Relaxed surfaces of BiIn2Te3 (P-3m1)

Miller indices refer to the conventional cell with roughly a = 4.4 Å, c = 11.2 Å. A slab's termination, or an adsorbate's site, needn't be the most stable one. Unless it was free, the lattice is the bulk crystal's, which may come from another functional.

A (01-12) slab (3 Bi, 6 In and 9 Te atoms), relaxed in RPBE:
18
Lattice="4.5741 0 0 0 13.967 0 0 0 21.1094" pbc="T T F"
Te 2.287 6.941 7.239
Te 2.287 11.74 7.212
Te 2.287 2.306 7.374
In 0 4.746 7.409
In 0 9.176 7.401
Bi 0 13.858 7.471
In 2.287 7.038 10.521
Te 0 13.925 10.5
Bi 2.287 2.247 10.555
Te 0 4.536 10.61
Te 0 9.231 10.555
In 2.287 11.423 10.588
Bi 0 4.603 13.639
Te 2.287 2.188 13.736
In 0 9.285 13.709
In 0 13.716 13.7
Te 2.287 6.721 13.898
Te 2.287 11.52 13.87

A (01-12) slab with H added as an adsorbate (6 Bi, 1 H, 12 In and 18 Te atoms), relaxed in RPBE with the first 24 atoms held:
37
Lattice="9.1483 0 0 0 13.967 0 0 0 21.1094" pbc="T T F"
Te 2.287 6.941 5.989
Te 6.861 6.941 5.989
Te 2.287 11.74 5.962
Te 6.861 11.74 5.962
Te 2.287 2.306 6.124
Te 6.861 2.306 6.124
In 0 4.746 6.159
In 4.574 4.746 6.159
In 0 9.176 6.151
In 4.574 9.176 6.151
Bi 0 13.858 6.221
Bi 4.574 13.858 6.221
Te 0 13.925 9.25
Te 4.574 13.925 9.25
Bi 2.287 2.247 9.305
Bi 6.861 2.247 9.305
In 2.287 7.038 9.271
In 6.861 7.038 9.271
Te 0 9.231 9.305
Te 4.574 9.231 9.305
In 2.287 11.423 9.338
In 6.861 11.423 9.338
Te 0 4.536 9.36
Te 4.574 4.536 9.36
Bi 0.039 4.598 12.389
Bi 4.537 4.597 12.39
Te 2.287 2.204 12.473
Te 6.861 2.26 12.516
In 4.675 9.146 12.487
In 9.05 9.147 12.488
In 4.698 13.834 12.518
In 9.026 13.835 12.517
Te 6.861 11.472 12.561
Te 2.287 6.731 12.68
Te 6.862 6.685 12.671
Te 2.289 11.408 12.997
H 2.291 11.114 14.657

A (01-12) slab with H added as an adsorbate (6 Bi, 1 H, 12 In and 18 Te atoms), relaxed in RPBE with the first 24 atoms held:
37
Lattice="9.1483 0 0 0 13.967 0 0 0 21.1094" pbc="T T F"
Te 2.287 6.941 5.989
Te 6.861 6.941 5.989
Te 2.287 11.74 5.962
Te 6.861 11.74 5.962
Te 2.287 2.306 6.124
Te 6.861 2.306 6.124
In 0 4.746 6.159
In 4.574 4.746 6.159
In 0 9.176 6.151
In 4.574 9.176 6.151
Bi 0 13.858 6.221
Bi 4.574 13.858 6.221
Te 0 13.925 9.25
Te 4.574 13.925 9.25
Bi 2.287 2.247 9.305
Bi 6.861 2.247 9.305
In 2.287 7.038 9.271
In 6.861 7.038 9.271
Te 0 9.231 9.305
Te 4.574 9.231 9.305
In 2.287 11.423 9.338
In 6.861 11.423 9.338
Te 0 4.536 9.36
Te 4.574 4.536 9.36
In 4.574 9.141 12.342
Bi 4.574 4.786 12.395
Te 2.274 2.205 12.535
Te 6.874 2.205 12.535
In 0 9.239 12.475
In 4.574 13.599 12.54
Te 2.415 11.315 12.636
Te 6.733 11.315 12.636
In 0 13.695 12.632
Te 2.457 6.929 12.668
Te 6.692 6.929 12.668
Bi 0 4.179 12.978
H 0 3.836 14.801

A (01-12) slab with H added as an adsorbate (6 Bi, 1 H, 12 In and 18 Te atoms), relaxed in RPBE with the first 24 atoms held:
37
Lattice="9.1483 0 0 0 13.967 0 0 0 21.1094" pbc="T T F"
Te 2.287 6.941 5.989
Te 6.861 6.941 5.989
Te 2.287 11.74 5.962
Te 6.861 11.74 5.962
Te 2.287 2.306 6.124
Te 6.861 2.306 6.124
In 0 4.746 6.159
In 4.574 4.746 6.159
In 0 9.176 6.151
In 4.574 9.176 6.151
Bi 0 13.858 6.221
Bi 4.574 13.858 6.221
Te 0 13.925 9.25
Te 4.574 13.925 9.25
Bi 2.287 2.247 9.305
Bi 6.861 2.247 9.305
In 2.287 7.038 9.271
In 6.861 7.038 9.271
Te 0 9.231 9.305
Te 4.574 9.231 9.305
In 2.287 11.423 9.338
In 6.861 11.423 9.338
Te 0 4.536 9.36
Te 4.574 4.536 9.36
In 0.001 9.845 12.286
Bi 0.004 4.65 12.389
Bi 4.577 4.645 12.408
In 0.003 13.831 12.429
In 4.576 0.089 12.54
Te 2.204 2.185 12.492
Te 6.941 2.187 12.491
In 4.577 9.249 12.471
Te 2.289 11.507 12.606
Te 6.858 11.508 12.604
Te 2.375 6.657 12.673
Te 6.776 6.654 12.676
H 9.137 8.326 13.154

A (01-12) slab with OH added as an adsorbate (6 Bi, 1 H, 12 In, 1 O and 18 Te atoms), relaxed in RPBE with the first 24 atoms held:
38
Lattice="9.1483 0 0 0 13.967 0 0 0 21.1094" pbc="T T F"
Te 2.287 6.941 5.989
Te 6.861 6.941 5.989
Te 2.287 11.74 5.962
Te 6.861 11.74 5.962
Te 2.287 2.306 6.124
Te 6.861 2.306 6.124
In 0 4.746 6.159
In 4.574 4.746 6.159
In 0 9.176 6.151
In 4.574 9.176 6.151
Bi 0 13.858 6.221
Bi 4.574 13.858 6.221
Te 0 13.925 9.25
Te 4.574 13.925 9.25
Bi 2.287 2.247 9.305
Bi 6.861 2.247 9.305
In 2.287 7.038 9.271
In 6.861 7.038 9.271
Te 0 9.231 9.305
Te 4.574 9.231 9.305
In 2.287 11.423 9.338
In 6.861 11.423 9.338
Te 0 4.536 9.36
Te 4.574 4.536 9.36
Bi 4.574 4.669 12.405
Te 2.275 2.165 12.482
Te 6.873 2.165 12.482
In 0 9.262 12.488
In 4.574 9.264 12.483
In 4.574 13.721 12.471
In 0 13.762 12.469
Te 2.329 6.767 12.633
Te 6.819 6.767 12.633
Te 2.283 11.524 12.615
Te 6.865 11.524 12.615
Bi 0 4.498 12.868
O 0 4.307 15.002
H 0 5.184 15.421

A (01-12) slab with OH added as an adsorbate (6 Bi, 1 H, 12 In, 1 O and 18 Te atoms), relaxed in RPBE with the first 24 atoms held:
38
Lattice="9.1483 0 0 0 13.967 0 0 0 21.1094" pbc="T T F"
Te 2.287 6.941 5.989
Te 6.861 6.941 5.989
Te 2.287 11.74 5.962
Te 6.861 11.74 5.962
Te 2.287 2.306 6.124
Te 6.861 2.306 6.124
In 0 4.746 6.159
In 4.574 4.746 6.159
In 0 9.176 6.151
In 4.574 9.176 6.151
Bi 0 13.858 6.221
Bi 4.574 13.858 6.221
Te 0 13.925 9.25
Te 4.574 13.925 9.25
Bi 2.287 2.247 9.305
Bi 6.861 2.247 9.305
In 2.287 7.038 9.271
In 6.861 7.038 9.271
Te 0 9.231 9.305
Te 4.574 9.231 9.305
In 2.287 11.423 9.338
In 6.861 11.423 9.338
Te 0 4.536 9.36
Te 4.574 4.536 9.36
Te 6.945 2.139 12.438
Bi 9.142 4.472 12.385
Bi 4.591 4.683 12.406
Te 2.146 2.094 12.461
In 0.019 9.278 12.543
Te 2.205 11.664 12.523
Te 6.98 11.683 12.533
In 4.596 13.744 12.486
In 4.556 9.231 12.6
Te 2.311 6.681 12.651
Te 6.834 6.682 12.66
In 9.146 13.718 13.031
O 8.989 13.958 15.071
H 0.582 0.523 15.404

A (01-12) slab (6 Bi, 12 In and 18 Te atoms), relaxed in RPBE with the first 24 atoms held:
36
Lattice="9.1483 0 0 0 13.967 0 0 0 21.1094" pbc="T T F"
Te 2.287 6.941 5.989
Te 6.861 6.941 5.989
Te 2.287 11.74 5.962
Te 6.861 11.74 5.962
Te 2.287 2.306 6.124
Te 6.861 2.306 6.124
In 0 4.746 6.159
In 4.574 4.746 6.159
In 0 9.176 6.151
In 4.574 9.176 6.151
Bi 0 13.858 6.221
Bi 4.574 13.858 6.221
Te 0 13.925 9.25
Te 4.574 13.925 9.25
Bi 2.287 2.247 9.305
Bi 6.861 2.247 9.305
In 2.287 7.038 9.271
In 6.861 7.038 9.271
Te 0 9.231 9.305
Te 4.574 9.231 9.305
In 2.287 11.423 9.338
In 6.861 11.423 9.338
Te 0 4.536 9.36
Te 4.574 4.536 9.36
Bi 0.001 4.594 12.387
Bi 4.572 4.596 12.385
Te 2.29 2.215 12.476
Te 6.868 2.21 12.473
In 0.005 9.262 12.473
In 4.57 9.259 12.475
In 0.003 13.706 12.462
In 4.581 13.706 12.474
Te 2.282 6.738 12.632
Te 6.853 6.731 12.632
Te 2.284 11.504 12.625
Te 6.861 11.498 12.625

A (01-13) slab (3 Bi, 6 In and 9 Te atoms), relaxed in RPBE with the first 8 atoms held:
18
Lattice="4.5741 0 0 -2.2871 16.539 0 0 0 22.1327" pbc="T T F"
Te 2.287 11.463 9.393
In 0 9.052 9.985
Te 2.287 6.846 10.365
In 0 4.641 10.745
Te 2.287 2.23 11.338
Bi 0 0 11.743
Te 0 14.309 12.148
In 2.287 11.898 12.74
In 2.287 6.065 7.144
Te 0 3.978 7.535
In 2.287 1.803 8.092
Te 2.287 15.932 8.708
Bi 0 13.641 9.271
In 2.287 7.363 13.273
Te 0 9.418 13.257
Te 0 5.446 14.197
Bi 2.287 2.917 14.283
Te 0 0.974 14.901

A (01-13) slab (3 Bi, 6 In and 9 Te atoms), relaxed in RPBE with the first 10 atoms held:
18
Lattice="4.5741 0 0 -2.2871 16.539 0 0 0 22.1327" pbc="T T F"
In 2.287 6.065 5.894
Te 0 3.978 6.285
In 2.287 1.803 6.842
Te 2.287 15.932 7.458
Bi 0 13.641 8.021
Te 2.287 11.463 8.143
In 0 9.052 8.735
Te 2.287 6.846 9.115
In 0 4.641 9.495
Te 2.287 2.23 10.088
Bi 2.287 16.487 10.494
Te 0 14.255 10.952
In 2.287 11.584 11.29
In 2.287 7.274 12.036
Te 0 9.384 12.013
Te 0 5.386 12.946
Bi 2.287 2.845 13.037
Te 0 0.906 13.648

A (01-13) slab (3 Bi, 6 In and 9 Te atoms), relaxed in RPBE with the first 10 atoms held:
18
Lattice="4.5741 0 0 -2.2871 16.539 0 0 0 22.1327" pbc="T T F"
Te 0 0.974 5.981
Bi 2.287 2.917 6.599
Te 0 5.446 6.686
In 2.287 7.363 7.61
Te 0 9.418 7.626
In 2.287 11.898 8.143
Te 0 14.309 8.735
Bi 0 0 9.14
Te 2.287 2.23 9.545
In 0 4.641 10.137
Te 2.288 6.887 10.609
In 0.002 9.173 10.689
Te 2.284 11.404 11.348
Bi 0.002 13.648 11.595
Te 2.285 15.87 12.175
In 2.294 1.803 12.796
Te 0.006 3.92 13.391
In 2.294 6.022 13.767

A (01-13) slab with H added as an adsorbate (6 Bi, 1 H, 12 In and 18 Te atoms), relaxed in RPBE with the first 20 atoms held:
37
Lattice="9.1483 0 0 -2.2871 16.539 0 0 0 22.1327" pbc="T T F"
Te 0 0.974 5.981
Te 4.574 0.974 5.981
Bi 2.287 2.917 6.599
Bi 6.861 2.917 6.599
Te 0 5.446 6.686
Te 4.574 5.446 6.686
In 2.287 7.363 7.61
In 6.861 7.363 7.61
Te 0 9.418 7.626
Te 4.574 9.418 7.626
In 2.287 11.898 8.143
In 6.861 11.898 8.143
Te 0 14.309 8.735
Te 4.574 14.309 8.735
Bi 0 0 9.14
Bi 4.574 0 9.14
Te 2.287 2.23 9.545
Te 6.861 2.23 9.545
In 0 4.641 10.137
In 4.574 4.641 10.137
Te 6.867 6.875 10.594
Te 2.286 6.887 10.674
In -0.025 9.175 10.741
In 4.597 9.159 10.747
Te 2.289 11.476 11.39
Te 6.856 11.485 11.393
Bi 0.01 13.579 11.58
Bi 4.571 13.656 11.596
Te 2.275 15.941 12.193
Te 6.88 15.941 12.191
In 6.864 1.559 12.815
In 2.285 1.791 12.796
Te 0.025 4.059 13.447
Te 4.555 4.058 13.44
In 2.289 5.776 13.477
In 6.86 6.206 13.797
H 2.293 7.186 14.514

A (01-13) slab with H added as an adsorbate (6 Bi, 1 H, 12 In and 18 Te atoms), relaxed in RPBE with the first 20 atoms held:
37
Lattice="9.1483 0 0 -2.2871 16.539 0 0 0 22.1327" pbc="T T F"
In 2.287 6.065 5.894
In 6.861 6.065 5.894
Te 0 3.978 6.285
Te 4.574 3.978 6.285
In 2.287 1.803 6.842
In 6.861 1.803 6.842
Te 2.287 15.932 7.458
Te 6.861 15.932 7.458
Bi 0 13.641 8.021
Bi 4.574 13.641 8.021
Te 2.287 11.463 8.143
Te 6.861 11.463 8.143
In 0 9.052 8.735
In 4.574 9.052 8.735
Te 2.287 6.846 9.115
Te 6.861 6.846 9.115
In 0 4.641 9.495
In 4.574 4.641 9.495
Te 2.287 2.23 10.088
Te 6.861 2.23 10.088
Bi 6.864 16.482 10.446
Bi 2.278 16.485 10.475
Te -0.009 14.24 10.947
Te 4.568 14.245 10.952
In 2.347 11.648 11.262
In 6.796 11.647 11.264
In 2.138 7.39 12.004
In 7.004 7.383 12.008
Te 4.563 9.343 12.039
Te -0.007 9.518 12.046
Te 4.581 5.297 12.95
Te 0.017 5.414 13.035
Bi 2.21 2.714 13.067
Bi 6.929 2.708 13.068
Te 0.004 0.746 13.684
Te 4.573 0.835 13.653
H 4.595 5.802 14.563

A (01-13) slab with OH added as an adsorbate (6 Bi, 1 H, 12 In, 1 O and 18 Te atoms), relaxed in RPBE with the first 20 atoms held:
38
Lattice="9.1483 0 0 -2.2871 16.539 0 0 0 22.1327" pbc="T T F"
Te 0 0.974 5.981
Te 4.574 0.974 5.981
Bi 2.287 2.917 6.599
Bi 6.861 2.917 6.599
Te 0 5.446 6.686
Te 4.574 5.446 6.686
In 2.287 7.363 7.61
In 6.861 7.363 7.61
Te 0 9.418 7.626
Te 4.574 9.418 7.626
In 2.287 11.898 8.143
In 6.861 11.898 8.143
Te 0 14.309 8.735
Te 4.574 14.309 8.735
Bi 0 0 9.14
Bi 4.574 0 9.14
Te 2.287 2.23 9.545
Te 6.861 2.23 9.545
In 0 4.641 10.137
In 4.574 4.641 10.137
Te 6.865 6.875 10.593
Te 2.283 6.889 10.659
In -0.028 9.167 10.73
In 4.591 9.155 10.759
Te 2.281 11.465 11.384
Te 6.863 11.476 11.39
Bi 0.009 13.571 11.578
Bi 4.566 13.643 11.594
Te 2.282 15.943 12.188
Te 6.871 15.935 12.187
In 6.873 1.551 12.818
In 2.268 1.768 12.811
Te 4.605 4.016 13.434
Te -0.016 4.051 13.474
In 2.309 5.673 13.453
In 6.815 6.245 13.823
O 2.554 7.307 14.672
H 1.697 7.707 14.89

A (01-13) slab with OH added as an adsorbate (6 Bi, 1 H, 12 In, 1 O and 18 Te atoms), relaxed in RPBE with the first 20 atoms held:
38
Lattice="9.1483 0 0 -2.2871 16.539 0 0 0 22.1327" pbc="T T F"
Te 0 0.974 5.981
Te 4.574 0.974 5.981
Bi 2.287 2.917 6.599
Bi 6.861 2.917 6.599
Te 0 5.446 6.686
Te 4.574 5.446 6.686
In 2.287 7.363 7.61
In 6.861 7.363 7.61
Te 0 9.418 7.626
Te 4.574 9.418 7.626
In 2.287 11.898 8.143
In 6.861 11.898 8.143
Te 0 14.309 8.735
Te 4.574 14.309 8.735
Bi 0 0 9.14
Bi 4.574 0 9.14
Te 2.287 2.23 9.545
Te 6.861 2.23 9.545
In 0 4.641 10.137
In 4.574 4.641 10.137
Te 6.864 6.862 10.576
Te 2.269 6.918 10.653
In -0.09 9.17 10.72
In 4.635 9.18 10.732
Te 2.278 11.454 11.396
Te 6.872 11.483 11.399
Bi 0.015 13.589 11.583
Bi 4.537 13.657 11.595
Te 2.309 15.948 12.188
Te 6.875 15.923 12.19
In 6.902 1.581 12.798
In 2.174 1.803 12.878
In 2.322 5.527 13.27
Te 4.67 3.952 13.431
Te -0.048 4.072 13.46
In 5.618 6.893 14.189
H 2.791 7.969 14.356
O 3.2 7.093 14.462

A (01-13) slab (6 Bi, 12 In and 18 Te atoms), relaxed in RPBE with the first 20 atoms held:
36
Lattice="9.1483 0 0 -2.2871 16.539 0 0 0 22.1327" pbc="T T F"
Te 0 0.974 5.981
Te 4.574 0.974 5.981
Bi 2.287 2.917 6.599
Bi 6.861 2.917 6.599
Te 0 5.446 6.686
Te 4.574 5.446 6.686
In 2.287 7.363 7.61
In 6.861 7.363 7.61
Te 0 9.418 7.626
Te 4.574 9.418 7.626
In 2.287 11.898 8.143
In 6.861 11.898 8.143
Te 0 14.309 8.735
Te 4.574 14.309 8.735
Bi 0 0 9.14
Bi 4.574 0 9.14
Te 2.287 2.23 9.545
Te 6.861 2.23 9.545
In 0 4.641 10.137
In 4.574 4.641 10.137
Te 2.258 6.948 10.63
Te 6.875 6.951 10.627
In -0.017 9.211 10.648
In 4.565 9.206 10.688
Te 2.245 11.408 11.359
Te 6.858 11.415 11.359
Bi -0.001 13.64 11.594
Bi 4.571 13.695 11.604
Te 2.288 15.899 12.189
Te 6.848 15.894 12.19
In 2.276 1.835 12.789
In 6.851 1.811 12.771
Te -0.021 3.904 13.433
Te 4.57 3.905 13.431
In 2.273 6.029 13.767
In 6.849 6.036 13.771
